Relaxed point defects in Ba2ZnS3 (Pnma)

Each is one defect in a periodic cell, named by the atoms that it adds and removes. Nearby atoms may have rearranged, and its site needn't be the most stable one. Unless it was free, the lattice is the bulk crystal's, which may come from another functional.

One interstitial Ba atom (Ba25S36Zn12, charge +1, atomic moments summing to 0.4 μB), loosely relaxed in r2SCAN:
73
Lattice="-8.8502 -4.2646 0 -8.8502 8.5291 0 0 -4.2646 -17.0809" pbc="T T T"
Ba -2.718 -5.062 -16.605
Ba -11.488 -1.387 -16.565
Ba -11.044 -5.37 -16.278
S -7.684 -5.379 -15.835
S -7.674 -1.04 -15.765
S -7.584 3.126 -15.764
S -4.61 -3.17 -15.278
S -13.286 1.048 -15.297
Ba -9.742 1.08 -15.324
S -13.395 -3.295 -15.201
Zn -5.615 -5.366 -14.744
Zn -14.356 -1.078 -14.692
Zn -5.576 -1.102 -14.697
Ba -8.072 -3.225 -13.419
Ba -16.917 1.038 -13.417
S -10.366 -5.373 -13.138
S -10.304 -0.996 -13.107
S -10.282 3.11 -13.102
Ba -7.686 1.03 -12.876
S -5.964 -5.357 -12.438
S -14.693 -0.996 -12.367
S -5.851 -1.189 -12.345
Ba -3.596 -3.272 -12.153
Ba -12.387 -3.217 -12.111
Ba -12.484 1.085 -12.079
Zn -9.997 -5.381 -10.81
Zn -9.977 -1.072 -10.75
Zn -9.974 3.185 -10.744
S -8.896 -3.221 -10.281
S -8.876 5.299 -10.261
S -8.871 1.051 -10.1
S -12.054 -1.078 -9.725
S -3.211 -1.11 -9.743
S -12.061 3.167 -9.728
Ba -6.602 -5.349 -9.307
Ba -6.544 -1.121 -9.235
Ba -6.551 3.217 -9.233
Ba -11.029 -3.233 -7.763
Ba -11.062 1.033 -7.708
Ba -11.039 5.306 -7.748
S -5.557 -3.252 -7.304
S -14.414 1.065 -7.284
S -5.552 1.063 -7.308
S -8.742 -5.365 -6.788
S -8.723 -1.099 -6.796
S -8.75 3.184 -6.778
Zn -7.635 -3.241 -6.223
Zn -7.63 1.056 -6.239
Zn -7.642 5.301 -6.212
Ba -5.176 -1.084 -4.968
Ba -14.015 3.164 -4.938
Ba -5.161 3.172 -4.909
S -2.839 1.045 -4.662
S -11.687 1.023 -4.631
S -11.702 5.307 -4.637
S -7.252 -3.24 -3.915
S -7.267 1.055 -3.922
S -7.276 5.298 -3.888
Ba -9.534 -1.102 -3.689
Ba -0.727 -1.091 -3.655
Ba -9.589 3.175 -3.642
Zn -12.093 0.941 -2.367
Zn -3.263 1.112 -2.399
Zn -12.192 5.319 -2.376
S -4.489 -1.065 -1.89
S -13.281 3.162 -1.862
S -4.357 3.159 -1.738
S -10.038 -3.195 -1.283
S -10.022 0.989 -1.27
S -10.148 5.323 -1.216
Ba -6.7 -3.245 -0.764
Ba -6.725 1.056 -0.76
Ba -6.545 5.276 -0.801

One interstitial Zn atom (Ba24S36Zn13, charge +2), loosely relaxed in r2SCAN:
73
Lattice="-8.8502 -4.2646 0 -8.8502 8.5291 0 0 -4.2646 -17.0809" pbc="T T T"
Zn -8.648 -3.156 -16.486
Ba -11.228 -5.397 -16.27
Ba -11.352 -0.953 -16.262
Ba -11.009 3.18 -16.316
S -7.758 -5.142 -15.93
S -7.73 -1.218 -15.894
S -7.751 3.204 -15.893
S -13.503 -3.26 -15.334
S -4.504 -3.222 -15.324
S -13.514 1.145 -15.336
Zn -14.603 -1.066 -14.751
Zn -5.638 -5.248 -14.736
Zn -5.628 -1.16 -14.718
Ba -17.013 1.076 -13.431
Ba -8.164 1.058 -13.431
S -10.459 -5.318 -13.156
Ba -8.168 -3.193 -13.174
S -10.473 -1.068 -13.179
S -10.458 3.194 -13.17
S -6.045 -5.312 -12.464
S -14.905 -1.061 -12.466
S -6.032 -1.076 -12.452
Ba -12.586 -3.193 -12.152
Ba -12.585 1.073 -12.166
Ba -3.696 -3.207 -12.119
Zn -10.075 -5.337 -10.812
Zn -10.087 -1.045 -10.834
Zn -10.066 3.185 -10.847
S -8.94 1.06 -10.303
S -8.942 5.329 -10.307
S -8.962 -3.191 -10.218
S -12.141 -1.057 -9.773
S -3.288 -1.071 -9.761
S -12.125 3.181 -9.768
Ba -6.626 -5.329 -9.281
Ba -6.631 -1.053 -9.279
Ba -6.63 3.21 -9.295
Ba -11.065 -3.201 -7.79
Ba -11.054 1.068 -7.77
Ba -11.048 5.318 -7.782
S -5.56 -3.19 -7.319
S -14.397 1.075 -7.316
S -5.546 1.077 -7.314
S -8.748 -5.336 -6.783
S -8.753 -1.055 -6.778
S -8.737 3.196 -6.789
Zn -7.63 -3.195 -6.252
Zn -7.621 1.064 -6.269
Zn -7.621 5.332 -6.253
Ba -5.082 -1.085 -4.96
Ba -13.971 3.209 -4.952
Ba -5.091 3.216 -4.969
S -2.766 1.075 -4.652
S -11.627 1.093 -4.567
S -11.632 5.294 -4.621
S -7.23 -3.187 -3.929
S -7.2 1.062 -3.934
S -7.207 5.325 -3.927
Ba -0.671 -1.094 -3.656
Ba -9.497 3.206 -3.662
Ba -9.518 -1.042 -3.65
Zn -3.026 1.05 -2.391
Zn -12.203 1.139 -2.347
Zn -11.997 5.273 -2.333
S -4.184 -1.11 -1.804
S -4.247 3.264 -1.792
S -13.249 3.194 -1.747
S -9.941 -3.152 -1.186
S -9.981 5.251 -1.186
S -10.038 1.116 -1.133
Ba -6.11 1.038 -1.038
Ba -6.656 -3.189 -0.806
Ba -6.707 5.314 -0.789

One interstitial Zn atom (Ba24S36Zn13, charge +1, atomic moments summing to 0.5 μB), relaxed in r2SCAN:
73
Lattice="-8.8502 -4.2646 0 -8.8502 8.5291 0 0 -4.2646 -17.0809" pbc="T T T"
Ba -11.203 -5.348 -16.278
Ba -11.277 -1.008 -16.28
Ba -11.028 3.188 -16.319
Zn -8.917 -3.176 -16.244
S -7.694 -5.171 -15.951
S -7.684 -1.219 -15.942
S -7.739 3.203 -15.879
S -13.5 -3.234 -15.323
S -4.476 -3.219 -15.322
S -13.478 1.113 -15.315
Zn -5.638 -5.247 -14.748
Zn -5.644 -1.166 -14.744
Zn -14.566 -1.061 -14.747
Ba -8.153 1.049 -13.448
Ba -17.009 1.079 -13.446
Ba -8.212 -3.188 -13.215
S -10.448 3.192 -13.162
S -10.459 -5.358 -13.124
S -10.47 -1.021 -13.137
S -6.049 -5.315 -12.463
S -14.903 -1.066 -12.451
S -6.028 -1.073 -12.462
Ba -12.563 -3.196 -12.168
Ba -12.587 1.075 -12.172
Ba -3.704 -3.21 -12.138
Zn -10.073 -5.352 -10.807
Zn -10.086 -1.028 -10.82
Zn -10.055 3.185 -10.847
S -8.926 1.068 -10.287
S -8.931 5.323 -10.293
S -8.967 -3.192 -10.215
S -12.144 -1.055 -9.759
S -3.289 -1.077 -9.756
S -12.119 3.182 -9.769
Ba -6.633 -5.324 -9.29
Ba -6.629 -1.057 -9.292
Ba -6.626 3.209 -9.302
Ba -11.07 -3.201 -7.783
Ba -11.047 1.065 -7.772
Ba -11.047 5.318 -7.783
S -5.562 -3.191 -7.322
S -14.404 1.079 -7.319
S -5.549 1.074 -7.329
S -8.752 -5.332 -6.786
S -8.749 -1.06 -6.794
S -8.736 3.197 -6.802
Zn -7.629 -3.195 -6.251
Zn -7.618 1.063 -6.274
Zn -7.627 5.334 -6.258
Ba -5.095 3.212 -4.955
Ba -5.093 -1.075 -4.949
Ba -13.966 3.205 -4.94
S -11.63 1.089 -4.613
S -2.778 1.071 -4.632
S -11.639 5.307 -4.625
S -7.199 1.065 -3.959
S -7.225 -3.196 -3.933
S -7.213 5.333 -3.94
Ba -9.518 -1.051 -3.659
Ba -9.498 3.208 -3.672
Ba -0.677 -1.081 -3.647
Zn -3.082 1.051 -2.352
Zn -12.097 1.119 -2.343
Zn -12.012 5.293 -2.328
S -4.234 -1.096 -1.796
S -13.212 3.188 -1.761
S -4.255 3.259 -1.796
S -9.935 1.105 -1.266
S -9.951 -3.162 -1.202
S -9.98 5.284 -1.209
Ba -6.266 1.059 -0.972
Ba -6.643 -3.186 -0.797
Ba -6.683 5.315 -0.798

S in place of one Ba atom (Ba23S37Zn12, charge +2), relaxed in r2SCAN:
72
Lattice="-8.8502 -4.2646 0 -8.8502 8.5291 0 0 -4.2646 -17.0809" pbc="T T T"
Ba -10.982 -5.353 -16.352
Ba -11.175 -1.109 -16.281
Ba -11.312 3.223 -16.257
S -7.661 -0.646 -16.025
S -7.68 2.738 -15.98
S -7.699 -5.334 -15.923
S -4.633 -3.137 -15.352
S -13.246 -3.229 -15.33
S -13.507 0.961 -15.335
Zn -5.744 -5.344 -14.746
Zn -14.344 -1.238 -14.736
Zn -5.443 -0.967 -14.742
Ba -8.167 -3.263 -13.381
Ba -17.011 1.093 -13.387
S -10.458 -5.352 -13.159
S -10.429 -1.096 -13.18
Ba -8.21 1.045 -13.232
S -10.448 3.202 -13.201
S -6.025 -5.346 -12.455
S -14.913 -1.096 -12.515
S -6.064 -1.072 -12.527
Ba -3.716 -3.206 -12.154
Ba -12.565 1.046 -12.155
Ba -12.539 -3.222 -12.126
Zn -10.066 -5.348 -10.825
Zn -10.066 -1.091 -10.819
Zn -10.072 3.2 -10.83
S -8.934 -3.209 -10.301
S -8.93 5.315 -10.314
S -8.964 1.054 -10.244
S -12.136 -1.082 -9.786
S -3.283 -1.086 -9.77
S -12.13 3.178 -9.789
Ba -6.622 -5.34 -9.266
Ba -6.621 -1.074 -9.274
Ba -6.635 3.211 -9.276
Ba -11.055 -3.209 -7.764
Ba -11.048 5.312 -7.791
Ba -11.092 1.044 -7.746
S -5.538 -3.204 -7.315
S -14.415 1.048 -7.313
S -5.56 1.088 -7.329
S -8.744 -5.32 -6.815
S -8.747 -1.072 -6.799
S -8.78 3.174 -6.812
Zn -7.621 -3.202 -6.261
Zn -7.637 1.081 -6.269
Zn -7.628 5.296 -6.205
Ba -5.134 -1.027 -4.983
Ba -13.994 3.142 -4.918
Ba -5.118 3.203 -4.861
S -2.774 1.034 -4.619
S -11.65 1.061 -4.581
S -11.61 5.358 -4.622
S -7.181 -3.185 -3.931
S -7.24 1.055 -3.944
S -7.257 5.31 -3.923
Ba -0.614 -1.053 -3.69
Ba -9.524 3.183 -3.654
Ba -9.518 -1.076 -3.637
Zn -12.492 5.356 -2.566
Zn -12.024 1.001 -2.282
Zn -3.122 1.11 -2.331
S -4.329 -1.124 -1.738
S -4.209 3.136 -1.727
S -13.035 3.326 -1.728
S -9.953 -3.351 -1.151
S -9.953 1.131 -1.169
S -9.511 5.342 -0.956
Ba -6.589 1.147 -0.888
Ba -6.67 -3.317 -0.828
S -7.638 5.323 -0.144

S in place of one Ba atom (Ba23S37Zn12, charge -2), relaxed in r2SCAN:
72
Lattice="-8.8502 -4.2646 0 -8.8502 8.5291 0 0 -4.2646 -17.0809" pbc="T T T"
Ba -10.93 -5.29 -16.256
Ba -10.995 -1.024 -16.29
Ba -11.119 3.319 -16.237
S -7.743 3.132 -15.991
S -7.719 -5.291 -15.938
S -7.689 -1.01 -15.84
S -13.257 -3.172 -15.455
S -4.405 -2.932 -15.414
S -13.421 0.987 -15.389
Zn -14.505 -1.118 -15.075
Zn -5.542 -0.966 -14.818
Zn -6.15 -6.047 -14.529
Ba -8.05 -3.198 -13.474
Ba -8.184 1.216 -13.436
S -10.304 -5.342 -13.155
S -10.401 -1.026 -13.152
S -10.581 3.118 -13.177
S -14.544 -1.386 -12.775
S -5.957 -5.173 -12.478
S -5.989 -0.967 -12.495
Ba -3.642 -3.158 -12.317
Ba -12.341 -3.29 -12.155
Ba -12.687 1.048 -12.174
S -15.877 0.02 -12.048
Zn -10.017 -5.414 -10.868
Zn -10.078 3.282 -10.929
Zn -10.048 -1.011 -10.85
S -8.937 -3.169 -10.279
S -8.935 1.069 -10.261
S -9.089 5.36 -10.089
S -12.142 -1.077 -9.767
S -3.288 -1.067 -9.76
S -12.152 3.179 -9.769
Ba -6.662 -5.385 -9.404
Ba -6.607 -1.067 -9.37
Ba -6.72 3.182 -9.23
Ba -11.061 -3.207 -7.802
Ba -11.081 1.071 -7.812
Ba -11.166 5.316 -7.771
S -5.62 -3.214 -7.335
S -5.59 1.036 -7.283
S -14.453 1.086 -7.291
S -8.801 -5.329 -6.773
S -8.782 -1.053 -6.778
S -8.799 3.199 -6.739
Zn -7.677 -3.2 -6.265
Zn -7.658 1.061 -6.208
Zn -7.678 5.357 -6.239
Ba -5.164 -1.065 -4.905
Ba -14.014 3.213 -4.913
Ba -5.155 3.212 -4.918
S -2.84 1.073 -4.659
S -11.685 1.097 -4.648
S -11.709 5.341 -4.612
S -7.286 -3.188 -3.945
S -7.262 1.08 -3.895
S -7.281 5.346 -3.925
Ba -0.747 -1.055 -3.619
Ba -9.589 -1.035 -3.621
Ba -9.585 3.227 -3.605
Zn -12.06 1.101 -2.31
Zn -3.226 1.089 -2.335
Zn -12.104 5.355 -2.287
S -4.36 -1.032 -1.771
S -13.204 3.219 -1.772
S -4.3 3.231 -1.828
S -10.016 -3.173 -1.269
S -9.988 1.131 -1.255
S -10.053 5.39 -1.221
Ba -6.723 -3.187 -0.767
Ba -6.639 5.29 -0.802
Ba -6.543 1.107 -0.684

S in place of one Ba atom (Ba23S37Zn12, charge -4), relaxed in r2SCAN:
72
Lattice="-8.8502 -4.2646 0 -8.8502 8.5291 0 0 -4.2646 -17.0809" pbc="T T T"
Ba -11.26 -1.057 -16.234
Ba -10.683 -5.361 -16.141
S -7.558 -4.858 -16.098
S -7.721 2.693 -16.108
Ba -10.9 3.321 -16.126
S -7.57 -1.093 -15.835
S -13.098 -3.406 -15.417
S -4.199 -3.008 -15.425
S -13.584 1.01 -15.243
Zn -5.402 -1.09 -14.847
S -8.499 -7.454 -14.365
Zn -6.641 -6.117 -14.377
Zn -15.554 -0.331 -14.419
Ba -8.054 -3.202 -13.47
Ba -8.085 1.023 -13.487
S -10.439 -1.057 -13.113
S -10.561 2.881 -13.081
S -10.48 -5.076 -13.037
S -5.945 -1.107 -12.465
S -5.991 -5.22 -12.366
Ba -3.532 -3.213 -12.36
S -14.983 -1.162 -12.352
Ba -12.625 -3.16 -12.236
Ba -12.765 1.012 -12.183
Zn -10.024 -5.364 -10.855
Zn -10.061 3.176 -10.884
Zn -10.056 -1.054 -10.82
S -8.891 -3.147 -10.194
S -8.899 1.019 -10.196
S -9.001 5.31 -10.184
S -12.132 -1.078 -9.723
S -3.259 -1.064 -9.718
S -12.128 3.172 -9.724
Ba -6.664 -5.333 -9.366
Ba -6.562 -1.069 -9.377
Ba -6.71 3.222 -9.353
Ba -11.021 -3.213 -7.814
Ba -11.038 1.062 -7.809
Ba -11.079 5.316 -7.805
S -5.587 -3.195 -7.312
S -14.427 1.07 -7.328
S -5.576 1.083 -7.33
S -8.743 -1.05 -6.75
S -8.756 3.202 -6.764
S -8.745 -5.336 -6.75
Zn -7.631 -3.182 -6.198
Zn -7.626 1.078 -6.228
Zn -7.628 5.326 -6.238
Ba -5.057 3.202 -4.968
Ba -5.117 -1.061 -4.909
Ba -13.98 3.214 -4.916
S -2.748 1.031 -4.703
S -11.624 1.124 -4.689
S -11.658 5.334 -4.658
S -7.228 -3.184 -3.894
S -7.205 1.104 -3.928
S -7.195 5.301 -3.927
Ba -0.663 -1.101 -3.574
Ba -9.546 -1.031 -3.564
Ba -9.539 3.235 -3.58
Zn -3.127 1.007 -2.362
Zn -11.965 1.147 -2.332
Zn -12.085 5.347 -2.31
S -4.089 3.205 -1.944
S -4.292 -1.05 -1.815
S -13.214 3.218 -1.819
S -9.94 -3.226 -1.293
S -9.959 1.178 -1.24
S -10.075 5.322 -1.213
Ba -6.311 1.217 -0.794
Ba -6.336 5.165 -0.758
Ba -6.836 -3.216 -0.459

S in place of one Ba atom (Ba23S37Zn12, charge +1, atomic moments summing to 0.6 μB), relaxed in r2SCAN:
72
Lattice="-8.8502 -4.2646 0 -8.8502 8.5291 0 0 -4.2646 -17.0809" pbc="T T T"
S -7.735 1.056 -16.978
Ba -11.028 -5.346 -16.354
Ba -11.186 -1.145 -16.253
Ba -11.22 3.232 -16.242
S -7.689 -5.343 -15.922
S -7.704 -1.033 -15.918
S -7.729 3.098 -15.893
S -13.384 -3.223 -15.322
S -4.576 -3.177 -15.34
S -13.44 1.003 -15.328
Zn -5.706 -5.346 -14.763
Zn -5.584 -1.019 -14.761
Zn -14.455 -1.165 -14.749
Ba -8.161 -3.235 -13.422
Ba -17.008 1.077 -13.413
Ba -8.184 1.043 -13.345
S -10.46 -5.342 -13.182
S -10.448 -1.086 -13.163
S -10.452 3.193 -13.17
S -6.035 -5.341 -12.46
S -14.914 -1.081 -12.472
S -6.057 -1.084 -12.477
Ba -12.566 -3.215 -12.157
Ba -3.716 -3.209 -12.165
Ba -12.569 1.048 -12.16
Zn -10.064 -5.342 -10.861
Zn -10.065 -1.087 -10.83
Zn -10.068 3.191 -10.833
S -8.933 -3.211 -10.306
S -8.946 1.053 -10.276
S -8.933 5.321 -10.31
S -12.129 -1.086 -9.776
S -3.27 -1.081 -9.777
S -12.125 3.181 -9.772
Ba -6.624 -5.337 -9.287
Ba -6.623 -1.069 -9.294
Ba -6.636 3.204 -9.291
Ba -11.045 -3.211 -7.776
Ba -11.076 1.044 -7.764
Ba -11.035 5.317 -7.799
S -5.536 -3.202 -7.323
S -14.413 1.052 -7.331
S -5.558 1.083 -7.336
S -8.738 -5.317 -6.811
S -8.739 -1.072 -6.806
S -8.774 3.173 -6.81
Zn -7.616 -3.202 -6.263
Zn -7.632 1.079 -6.27
Zn -7.62 5.302 -6.214
Ba -5.119 -1.028 -4.988
Ba -13.979 3.145 -4.931
Ba -5.109 3.201 -4.881
S -2.76 1.025 -4.641
S -11.637 1.066 -4.614
S -11.587 5.361 -4.637
S -7.176 -3.186 -3.939
S -7.232 1.049 -3.948
S -7.246 5.311 -3.938
Ba -0.601 -1.063 -3.653
Ba -9.519 -1.078 -3.644
Ba -9.508 3.19 -3.617
Zn -12.445 5.362 -2.566
Zn -12.024 0.999 -2.316
Zn -3.118 1.104 -2.344
S -4.278 -1.119 -1.751
S -4.214 3.131 -1.765
S -13.009 3.326 -1.758
S -9.949 -3.302 -1.184
S -9.974 1.1 -1.195
Ba -6.571 1.134 -0.87
S -9.533 5.319 -0.865
Ba -6.635 -3.305 -0.821

S in place of one Ba atom (Ba23S37Zn12, charge -1, atomic moments summing to 0.6 μB), relaxed in r2SCAN:
72
Lattice="-8.8502 -4.2646 0 -8.8502 8.5291 0 0 -4.2646 -17.0809" pbc="T T T"
Ba -10.956 -5.315 -16.256
Ba -11.032 -1.06 -16.323
Ba -11.109 3.309 -16.239
S -7.762 3.113 -15.985
S -7.722 -5.334 -15.936
S -7.708 -1.055 -15.87
S -13.335 -3.157 -15.362
S -4.425 -2.946 -15.395
S -13.427 0.928 -15.322
Zn -14.563 -1.13 -15.022
Zn -5.581 -1.004 -14.815
Zn -6.147 -6.078 -14.546
Ba -8.056 -3.242 -13.485
Ba -8.225 1.096 -13.531
S -10.368 -5.28 -13.153
S -10.432 -1.08 -13.171
S -10.484 3.164 -13.162
S -14.797 -1.232 -12.595
S -5.921 -5.22 -12.47
S -6.021 -0.968 -12.482
Ba -3.611 -3.143 -12.304
Ba -12.435 -3.261 -12.177
Ba -12.524 1.084 -12.156
S -15.727 0.515 -12.091
Zn -10.021 -5.358 -10.88
Zn -10.023 -1.066 -10.865
Zn -10.086 3.248 -10.887
S -8.91 -3.18 -10.277
S -8.933 1.082 -10.305
S -9.058 5.344 -10.144
S -12.121 -1.078 -9.793
S -3.264 -1.057 -9.768
S -12.146 3.193 -9.762
Ba -6.627 -5.37 -9.359
Ba -6.607 -1.055 -9.353
Ba -6.679 3.216 -9.266
Ba -11.063 -3.196 -7.792
Ba -11.069 1.064 -7.804
Ba -11.147 5.322 -7.759
S -5.604 -3.203 -7.336
S -14.447 1.073 -7.31
S -5.591 1.073 -7.313
S -8.783 -5.327 -6.805
S -8.767 -1.054 -6.801
S -8.779 3.2 -6.784
Zn -7.661 -3.197 -6.258
Zn -7.646 1.068 -6.212
Zn -7.672 5.349 -6.248
Ba -5.162 -1.062 -4.904
Ba -14.011 3.203 -4.909
Ba -5.143 3.21 -4.911
S -11.679 1.088 -4.653
S -2.84 1.065 -4.652
S -11.709 5.333 -4.616
S -7.278 -3.197 -3.939
S -7.258 1.08 -3.901
S -7.279 5.338 -3.933
Ba -9.582 -1.052 -3.641
Ba -0.744 -1.062 -3.629
Ba -9.582 3.217 -3.626
Zn -12.062 1.079 -2.324
Zn -3.225 1.081 -2.33
Zn -12.099 5.332 -2.291
S -4.353 -1.059 -1.754
S -13.209 3.196 -1.761
S -4.31 3.223 -1.795
S -10.021 -3.185 -1.256
S -9.997 1.097 -1.25
S -10.055 5.371 -1.207
Ba -6.728 -3.228 -0.782
Ba -6.655 5.289 -0.807
Ba -6.553 1.072 -0.704

S in place of one Ba atom (Ba23S37Zn12, charge -3, atomic moments summing to 0.7 μB), relaxed in r2SCAN:
72
Lattice="-8.8502 -4.2646 0 -8.8502 8.5291 0 0 -4.2646 -17.0809" pbc="T T T"
Ba -10.803 -5.357 -16.199
Ba -11.157 -1.078 -16.241
Ba -11.011 3.314 -16.162
S -7.631 -4.872 -16.008
S -7.747 2.783 -15.994
S -7.617 -1.052 -15.821
S -13.149 -3.364 -15.397
S -4.287 -3.011 -15.413
S -13.507 1.033 -15.298
S -8.373 -7.555 -14.802
Zn -5.445 -1.063 -14.829
Zn -6.434 -6.083 -14.478
Zn -15.241 -0.384 -14.468
Ba -8.056 -3.206 -13.425
Ba -8.092 1.055 -13.42
S -10.404 -5.221 -13.094
S -10.422 -1.057 -13.111
S -10.517 2.983 -13.104
S -5.961 -1.086 -12.452
S -6.031 -5.319 -12.39
S -14.92 -1.117 -12.362
Ba -3.605 -3.226 -12.336
Ba -12.561 -3.204 -12.244
Ba -12.67 1.034 -12.157
Zn -10.021 -5.411 -10.876
Zn -10.051 3.211 -10.881
Zn -10.04 -1.07 -10.808
S -8.9 -3.17 -10.208
S -8.911 1.031 -10.206
S -8.984 5.301 -10.17
S -12.12 -1.084 -9.729
S -3.252 -1.078 -9.744
S -12.129 3.174 -9.737
Ba -6.665 -5.342 -9.356
Ba -6.571 -1.068 -9.359
Ba -6.693 3.221 -9.335
Ba -11.035 -3.226 -7.808
Ba -11.046 1.065 -7.799
Ba -11.084 5.313 -7.795
S -5.59 -3.2 -7.303
S -14.43 1.076 -7.31
S -5.578 1.078 -7.316
S -8.749 -1.055 -6.76
S -8.761 3.203 -6.753
S -8.749 -5.336 -6.749
Zn -7.64 -3.185 -6.201
Zn -7.632 1.078 -6.218
Zn -7.634 5.328 -6.216
Ba -5.131 -1.063 -4.893
Ba -13.985 3.215 -4.892
Ba -5.084 3.204 -4.942
S -2.779 1.039 -4.675
S -11.637 1.113 -4.67
S -11.671 5.34 -4.622
S -7.242 -3.187 -3.89
S -7.221 1.094 -3.913
S -7.211 5.313 -3.9
Ba -0.681 -1.09 -3.582
Ba -9.556 -1.04 -3.589
Ba -9.547 3.235 -3.581
Zn -3.163 1.028 -2.342
Zn -11.989 1.131 -2.329
Zn -12.082 5.357 -2.274
S -4.16 3.218 -1.884
S -4.324 -1.046 -1.771
S -13.201 3.221 -1.774
S -9.968 -3.223 -1.288
S -9.965 1.153 -1.244
S -10.057 5.342 -1.184
Ba -6.389 1.211 -0.773
Ba -6.39 5.227 -0.737
Ba -6.821 -3.183 -0.563

S in place of one Zn atom (Ba24S37Zn11, charge +2), loosely relaxed in r2SCAN:
72
Lattice="-8.8502 -4.2646 0 -8.8502 8.5291 0 0 -4.2646 -17.0809" pbc="T T T"
Ba -11.062 -5.295 -16.276
Ba -11.031 -1.064 -16.317
Ba -11.013 3.199 -16.296
S -7.702 -5.341 -15.844
S -7.692 -1.088 -15.841
S -7.69 3.208 -15.841
S -4.486 -3.202 -15.354
S -13.33 1.062 -15.353
S -13.362 -3.194 -15.318
Zn -5.614 -5.327 -14.817
Zn -5.621 -1.103 -14.753
Zn -14.468 -1.042 -14.755
Ba -8.139 -3.208 -13.44
Ba -8.118 1.046 -13.439
Ba -16.983 1.061 -13.43
S -10.436 -5.341 -13.126
S -10.454 -1.089 -13.147
S -10.426 3.187 -13.119
S -5.998 -5.333 -12.505
S -14.872 -1.069 -12.449
S -6.013 -1.095 -12.446
Ba -12.575 -3.222 -12.175
Ba -3.697 -3.216 -12.192
Ba -12.563 1.049 -12.2
Zn -10.071 -5.349 -10.82
Zn -10.081 -1.083 -10.848
Zn -10.075 3.166 -10.82
S -8.923 1.02 -10.301
S -8.967 -3.209 -10.24
S -8.92 5.318 -10.214
S -12.172 -1.056 -9.735
S -3.263 -1.122 -9.723
S -12.15 3.105 -9.711
Ba -6.616 -5.206 -9.519
Ba -6.707 3.102 -9.351
Ba -6.592 -1.074 -9.321
Ba -11.168 -3.19 -7.806
Ba -10.902 0.994 -7.799
Ba -11.06 5.226 -7.796
S -5.514 -3.233 -7.324
S -5.534 1.037 -7.307
S -14.851 1.224 -7.218
S -8.723 -1.147 -6.787
S -8.73 2.883 -6.786
S -8.64 -5.19 -6.742
S -7.849 5.655 -6.338
Zn -7.499 -3.035 -6.179
Zn -7.619 0.934 -6.219
Ba -5.071 -1.052 -4.861
Ba -5.187 3.119 -4.933
Ba -13.879 3.33 -4.866
S -11.782 1.028 -4.694
S -2.835 1.116 -4.619
S -11.575 5.362 -4.643
S -7.441 5.469 -4.327
S -7.232 -3.22 -3.883
S -7.221 1.028 -3.886
Ba -9.613 3.091 -3.693
Ba -9.558 -1.057 -3.626
Ba -0.827 -0.935 -3.506
Zn -12.105 1.034 -2.332
Zn -3.246 1.135 -2.274
Zn -12.004 5.32 -2.305
S -13.18 3.199 -1.782
S -4.43 3.231 -1.791
S -4.258 -1.078 -1.747
S -10.043 1.063 -1.267
S -9.89 5.309 -1.294
S -10.032 -3.129 -1.196
Ba -6.618 -3.185 -0.732
Ba -6.657 1.04 -0.744
Ba -6.612 5.33 -0.632

S in place of one Zn atom (Ba24S37Zn11, charge +1, atomic moments summing to 0.6 μB), loosely relaxed in r2SCAN:
72
Lattice="-8.8502 -4.2646 0 -8.8502 8.5291 0 0 -4.2646 -17.0809" pbc="T T T"
Ba -11.059 -5.317 -16.312
Ba -11.035 -1.062 -16.336
Ba -11.038 3.193 -16.322
S -7.708 -5.344 -15.844
S -7.686 -1.09 -15.844
S -7.697 3.196 -15.842
S -13.361 -3.202 -15.323
S -4.497 -3.211 -15.336
S -13.352 1.058 -15.339
Zn -5.63 -5.331 -14.793
Zn -14.483 -1.06 -14.753
Zn -5.62 -1.098 -14.751
Ba -8.151 -3.201 -13.445
Ba -8.13 1.043 -13.443
Ba -16.987 1.06 -13.436
S -10.45 -5.343 -13.153
S -10.47 -1.074 -13.18
S -10.449 3.189 -13.152
S -6.026 -5.326 -12.476
S -14.891 -1.075 -12.448
S -6.026 -1.088 -12.449
Ba -12.584 -3.214 -12.172
Ba -3.714 -3.207 -12.169
Ba -12.588 1.054 -12.193
Zn -10.097 -1.076 -10.874
Zn -10.075 -5.335 -10.844
Zn -10.091 3.159 -10.85
S -8.972 -3.189 -10.3
S -8.943 1.025 -10.326
S -8.926 5.316 -10.275
S -12.188 -1.031 -9.785
S -3.266 -1.114 -9.747
S -12.144 3.151 -9.731
Ba -6.669 -5.249 -9.394
Ba -6.604 -1.078 -9.312
Ba -6.742 3.135 -9.309
Ba -11.183 -3.161 -7.817
Ba -10.976 1.006 -7.791
Ba -10.956 5.28 -7.767
S -5.534 -3.217 -7.319
S -5.551 1.05 -7.314
S -14.645 1.128 -7.171
S -8.843 -5.022 -6.863
S -8.744 -1.093 -6.795
S -8.813 2.891 -6.826
Zn -7.614 -3.102 -6.257
Zn -7.656 0.979 -6.246
S -7.54 5.7 -6.088
Ba -5.109 -1.081 -4.904
Ba -5.146 3.101 -4.901
Ba -13.883 3.316 -4.869
S -11.749 1.024 -4.651
S -2.835 1.074 -4.601
S -11.59 5.36 -4.63
S -7.213 5.353 -4.033
S -7.239 -3.214 -3.919
S -7.227 1.022 -3.901
Ba -9.577 3.121 -3.709
Ba -9.557 -1.067 -3.632
Ba -0.748 -0.989 -3.6
Zn -12.083 1.043 -2.321
Zn -3.232 1.082 -2.274
Zn -12.008 5.338 -2.305
S -13.163 3.211 -1.763
S -4.386 3.203 -1.758
S -4.298 -1.081 -1.75
S -10.02 1.067 -1.254
S -9.912 5.324 -1.278
S -10.006 -3.179 -1.219
Ba -6.628 -3.193 -0.759
Ba -6.651 1.04 -0.759
Ba -6.601 5.324 -0.675
